Computed properties of KRhSe2 (R-3m)

This crystal was modelled from RbRhSe2 (R-3m; itself a constructed crystal) by replacing Rb by K.

How was it computed?
The geometry is from r2SCAN (VASP, 450 eV cutoff) under symmetry constraints. Single-point runs followed with G0W0@HSE06 (VASP).

Computing times, on virtual CPUs of a shared Intel Xeon server
Method | k-points | One run
r2SCAN (VASP) | 9×9×9 | not given
r2SCAN-L (VASP) | 9×9×9 | not given
mBJ (VASP) | 9×9×9 | not given
MN15 (VASP) | 5×5×5 | not given
HSE06 (VASP) | 5×5×5 | not given
G0W0@HSE06 (VASP) | 4×4×4 | not given
evGW0@r2SCAN (VASP) | 4×4×4 | not given
PBEsol+DMFT (w2dynamics) | 10×10×10 | 5 min on 8 CPUs
One run is the wall time to compute the 4-atom cell from scratch, at fixed geometry with those k-points, plus any analysis of its bands, orbitals and charges, which differs between methods. DMFT's k-points and times are for primitive cells, which can have fewer atoms, and one run covers its bands and all the iterations of its loop.

The G0W0@HSE06 k-mesh misses a band edge, which was reached by a step of 0.39 eV along the r2SCAN bands. A mobility here is the drift mobility that phonons alone allow, with no impurities, defects or alloy disorder; a Hall mobility can be 0.6 to 2 times that. It is from the Boltzmann equation at the r2SCAN geometry, with bands fitted to a separate HSE06 run and spin–orbit coupling added. The phonons and couplings are PBEsol's, as the program for them takes no meta-GGA. The phonons are adjusted to match the speeds of sound and zone-centre vibrations of r2SCAN (VASP), and PBEsol's permittivity is lowered by a rule tuned to measured ones. In tests with r2SCAN the mobility was 0.7 to 1.2 times the highest measured one for the purest crystals (Si, Ge, GaAs and InP). Across 33 crystals this ratio was typically 1.3, as it was with PBEsol, and between 0.8 and 5 in four cases out of five. A change of under about 10% can be numerical.

Where are the atoms?
The crystal is trigonal (R-3m). Its primitive cell in extended XYZ format, in Å:
4
Lattice="-3.854 0 0 1.927 -3.3376 0 1.927 1.1125 7.1143" pbc="T T T"
Se 0 0 4.772
Se 0 -2.225 2.343
K 0 0 0
Rh 1.927 -1.113 3.557

What does the calculation predict?
Band gap (eV): r2SCAN gives 1.03, G0W0@HSE06 gives 1.90
Formation energy (eV/atom): r2SCAN gives −0.870
Volume per atom (Å³): r2SCAN gives 22.88
Electron mobility at 300 K (mean over directions), in cm²/(V s): r2SCAN gives 225

In r2SCAN the gap is indirect; the valence edge is mainly Rh d and Se p; the conduction edge is mainly Rh d. The self-consistent evGW0@r2SCAN in the program VASP gives a band gap of 1.53 eV. MN15 typically makes a semiconductor's gap 1.1 eV too wide. The hybrid MN15 in the program VASP disagrees on the band gap, giving 3.14 eV. Dynamical mean-field theory (PBEsol+DMFT in w2dynamics; U = 4.5 eV and J = 0.67 eV on Rh d; a static U of 3 eV on Se p) describes the paramagnet at 600 K. Such results depend on U and J, and a gap is typically 0.6 eV off. The paramagnet is an insulator, whose states are 44% Rh d just below the gap and 45% just above. It has a gap of about 1.2 eV and no large unscreened d moment.

What is known of its stability?
At 0 K, r2SCAN finds no imaginary vibration at the zone centre.